Computed properties of NaGaPbO4 (I-4)

NaGaPbO4 was derived from NaGaGeO4 (I-4; itself a constructed crystal) by replacing Ge by Pb.

How was it computed?
HSE06: hybrid DFT (VASP), gave the structure
r2SCAN: meta-GGA DFT (VASP), relaxed for itself
MACE-MPA-0: machine-learned potential, relaxed for itself

Computing times, on virtual CPUs of a shared Intel Xeon server
Method | k-points | One run
HSE06 (VASP) | 3×3×3 | not given
r2SCAN (VASP) | 7×7×7 | not given
SCAN (GPAW) | 7×7×7 | 7.5 min on 4 CPUs
MS0 (VASP) | 7×7×7 | not given
DD-r2SCANH (VASP) | 4×4×4 | not given
MACE-MPA-0 | n/a | under 1 s on 1 CPU
One run is the wall time to compute the 7-atom cell from scratch, at fixed geometry with those k-points, plus any analysis of its bands, orbitals and charges, which differs between methods. One run of DD-r2SCANH (VASP) leaves out the run for its permittivity. Semilocal runs correct the energies, forces and stresses of HSE06 (VASP) for a coarse k-mesh, and a single run's time leaves them out.

Spin-orbit coupling is left out of the properties listed below, though the crystal holds Pb. The HSE06 k-mesh is coarse, which can put its gap about 0.05 eV off.

Where are the atoms?
The crystal is tetragonal (I-4). Its primitive cell in POSCAR format:
NaGaPbO4
1.0
-2.7048 2.7048 4.0465
2.7048 -2.7048 4.0465
2.7048 2.7048 -4.0465
O Na Ga Pb
4 1 1 1
Direct
0.1952 0.6487 0.0984
0.3513 0.4496 0.5464
0.5504 0.0968 0.9016
0.9032 0.8048 0.4536
0 0 0
0.25 0.75 0.5
0.5 0.5 0

Na has 4 O at 2.36 Å; Ga has 4 O at 1.84 Å; Pb has 4 O at 2.05 Å.

What does the calculation predict?
Band gap (eV): HSE06 gives 2.93, r2SCAN gives 1.73
Formation energy (eV/atom): HSE06 gives −1.374, r2SCAN gives −1.492, MACE-MPA-0 gives −1.491
Volume per atom (Å³): HSE06 gives 16.92, r2SCAN gives 16.52, MACE-MPA-0 gives 17.62
Bulk modulus (GPa): MACE-MPA-0 gives 44
Harmonic-mean electron mass (m_e): r2SCAN gives 0.438
Harmonic-mean hole mass (m_e): r2SCAN gives 1.13

In HSE06 the gap is direct; the valence edge is mainly O p; the conduction edge is mainly O p and Pb s. The hybrid DD-r2SCANH in the program VASP disagrees on the band gap, giving 3.98 eV.

What is known of its stability?
At 0 K, PBEsol in the program Quantum ESPRESSO finds no imaginary vibration at the zone centre.